Relaxed structures from a DFT study of Cu (Fm-3m); in uniaxial strain normal to (111)

They can include metastable forms, forms that only their symmetry keeps from distorting, and reference structures, such as a clean host or a free molecule. Many lattices were held, and may come from another functional.

The crystal (Cu), relaxed in r2SCAN with its uniaxial tensile strain held at 1.2% and no other strain:
{"group": "R-3m", "cell": {"a": 2.527, "c": 6.263}, "sites": [["Cu", "3a", 0, 0, 0]]}

The crystal (Cu), relaxed in r2SCAN with its uniaxial tensile strain held at 3% and no other strain:
{"group": "R-3m", "cell": {"a": 2.527, "c": 6.375}, "sites": [["Cu", "3a", 0, 0, 0]]}

The crystal (Cu), relaxed in r2SCAN with its uniaxial tensile strain held at 6% and no other strain:
{"group": "R-3m", "cell": {"a": 2.527, "c": 6.561}, "sites": [["Cu", "3a", 0, 0, 0]]}

The crystal (Cu), relaxed in r2SCAN with its uniaxial tensile strain held at 9% and no other strain:
{"group": "R-3m", "cell": {"a": 2.527, "c": 6.746}, "sites": [["Cu", "3a", 0, 0, 0]]}

The crystal (Cu), relaxed in r2SCAN with its uniaxial tensile strain held at 12% and no other strain:
{"group": "R-3m", "cell": {"a": 2.527, "c": 6.932}, "sites": [["Cu", "3a", 0, 0, 0]]}

The crystal (Cu), relaxed in r2SCAN with its uniaxial tensile strain held at 15% and no other strain:
{"group": "R-3m", "cell": {"a": 2.527, "c": 7.118}, "sites": [["Cu", "3a", 0, 0, 0]]}

The crystal (Cu), relaxed in r2SCAN with its uniaxial tensile strain held at 18% and no other strain:
{"group": "R-3m", "cell": {"a": 2.527, "c": 7.303}, "sites": [["Cu", "3a", 0, 0, 0]]}

The crystal (Cu), relaxed in r2SCAN with its uniaxial tensile strain held at 21% and no other strain:
{"group": "R-3m", "cell": {"a": 2.527, "c": 7.489}, "sites": [["Cu", "3a", 0, 0, 0]]}

The crystal (Cu), relaxed in r2SCAN with its uniaxial tensile strain held at 24% and no other strain:
{"group": "R-3m", "cell": {"a": 2.527, "c": 7.675}, "sites": [["Cu", "3a", 0, 0, 0]]}

The crystal (Cu), relaxed in r2SCAN with its uniaxial tensile strain held at 27% and no other strain:
{"group": "R-3m", "cell": {"a": 2.527, "c": 7.86}, "sites": [["Cu", "3a", 0, 0, 0]]}

The crystal (Cu), relaxed in r2SCAN with its uniaxial tensile strain held at 16.5% and no other strain:
{"group": "R-3m", "cell": {"a": 2.527, "c": 7.21}, "sites": [["Cu", "3a", 0, 0, 0]]}

The crystal (Cu), relaxed in r2SCAN with its uniaxial tensile strain held at 15.75% and no other strain:
{"group": "R-3m", "cell": {"a": 2.527, "c": 7.164}, "sites": [["Cu", "3a", 0, 0, 0]]}

The crystal (Cu), relaxed in PBEsol with its uniaxial tensile strain held at 1.2% and no other strain:
{"group": "R-3m", "cell": {"a": 2.52, "c": 6.246}, "sites": [["Cu", "3a", 0, 0, 0]]}

The crystal (Cu), relaxed in PBEsol with its uniaxial tensile strain held at 3% and no other strain:
{"group": "R-3m", "cell": {"a": 2.52, "c": 6.357}, "sites": [["Cu", "3a", 0, 0, 0]]}

The crystal (Cu), relaxed in PBEsol with its uniaxial tensile strain held at 6% and no other strain:
{"group": "R-3m", "cell": {"a": 2.52, "c": 6.542}, "sites": [["Cu", "3a", 0, 0, 0]]}

The crystal (Cu), relaxed in PBEsol with its uniaxial tensile strain held at 9% and no other strain:
{"group": "R-3m", "cell": {"a": 2.52, "c": 6.727}, "sites": [["Cu", "3a", 0, 0, 0]]}

The crystal (Cu), relaxed in PBEsol with its uniaxial tensile strain held at 12% and no other strain:
{"group": "R-3m", "cell": {"a": 2.52, "c": 6.912}, "sites": [["Cu", "3a", 0, 0, 0]]}

The crystal (Cu), relaxed in PBEsol with its uniaxial tensile strain held at 15% and no other strain:
{"group": "R-3m", "cell": {"a": 2.52, "c": 7.097}, "sites": [["Cu", "3a", 0, 0, 0]]}

The crystal (Cu), relaxed in PBEsol with its uniaxial tensile strain held at 18% and no other strain:
{"group": "R-3m", "cell": {"a": 2.52, "c": 7.282}, "sites": [["Cu", "3a", 0, 0, 0]]}

The crystal (Cu), relaxed in PBEsol with its uniaxial tensile strain held at 21% and no other strain:
{"group": "R-3m", "cell": {"a": 2.52, "c": 7.468}, "sites": [["Cu", "3a", 0, 0, 0]]}

The crystal (Cu), relaxed in PBEsol with its uniaxial tensile strain held at 24% and no other strain:
{"group": "R-3m", "cell": {"a": 2.52, "c": 7.653}, "sites": [["Cu", "3a", 0, 0, 0]]}

The crystal (Cu), relaxed in PBEsol with its uniaxial tensile strain held at 27% and no other strain:
{"group": "R-3m", "cell": {"a": 2.52, "c": 7.838}, "sites": [["Cu", "3a", 0, 0, 0]]}

The crystal (Cu), relaxed in PBEsol with its uniaxial tensile strain held at 30% and no other strain:
{"group": "R-3m", "cell": {"a": 2.52, "c": 8.023}, "sites": [["Cu", "3a", 0, 0, 0]]}

The crystal (Cu), relaxed in RPBE with its uniaxial tensile strain held at 1.2% and no other strain:
{"group": "R-3m", "cell": {"a": 2.597, "c": 6.438}, "sites": [["Cu", "3a", 0, 0, 0]]}

The crystal (Cu), relaxed in RPBE with its uniaxial tensile strain held at 3% and no other strain:
{"group": "R-3m", "cell": {"a": 2.597, "c": 6.553}, "sites": [["Cu", "3a", 0, 0, 0]]}

The crystal (Cu), relaxed in RPBE with its uniaxial tensile strain held at 6% and no other strain:
{"group": "R-3m", "cell": {"a": 2.597, "c": 6.743}, "sites": [["Cu", "3a", 0, 0, 0]]}

The crystal (Cu), relaxed in RPBE with its uniaxial tensile strain held at 9% and no other strain:
{"group": "R-3m", "cell": {"a": 2.597, "c": 6.934}, "sites": [["Cu", "3a", 0, 0, 0]]}

The crystal (Cu), relaxed in RPBE with its uniaxial tensile strain held at 12% and no other strain:
{"group": "R-3m", "cell": {"a": 2.597, "c": 7.125}, "sites": [["Cu", "3a", 0, 0, 0]]}

The crystal (Cu), relaxed in RPBE with its uniaxial tensile strain held at 15% and no other strain:
{"group": "R-3m", "cell": {"a": 2.597, "c": 7.316}, "sites": [["Cu", "3a", 0, 0, 0]]}

The crystal (Cu), relaxed in RPBE with its uniaxial tensile strain held at 18% and no other strain:
{"group": "R-3m", "cell": {"a": 2.597, "c": 7.507}, "sites": [["Cu", "3a", 0, 0, 0]]}

The crystal (Cu), relaxed in RPBE with its uniaxial tensile strain held at 21% and no other strain:
{"group": "R-3m", "cell": {"a": 2.597, "c": 7.698}, "sites": [["Cu", "3a", 0, 0, 0]]}

The crystal (Cu), relaxed in RPBE with its uniaxial tensile strain held at 24% and no other strain:
{"group": "R-3m", "cell": {"a": 2.597, "c": 7.889}, "sites": [["Cu", "3a", 0, 0, 0]]}

The crystal (Cu), relaxed in RPBE with its uniaxial tensile strain held at 27% and no other strain:
{"group": "R-3m", "cell": {"a": 2.597, "c": 8.079}, "sites": [["Cu", "3a", 0, 0, 0]]}
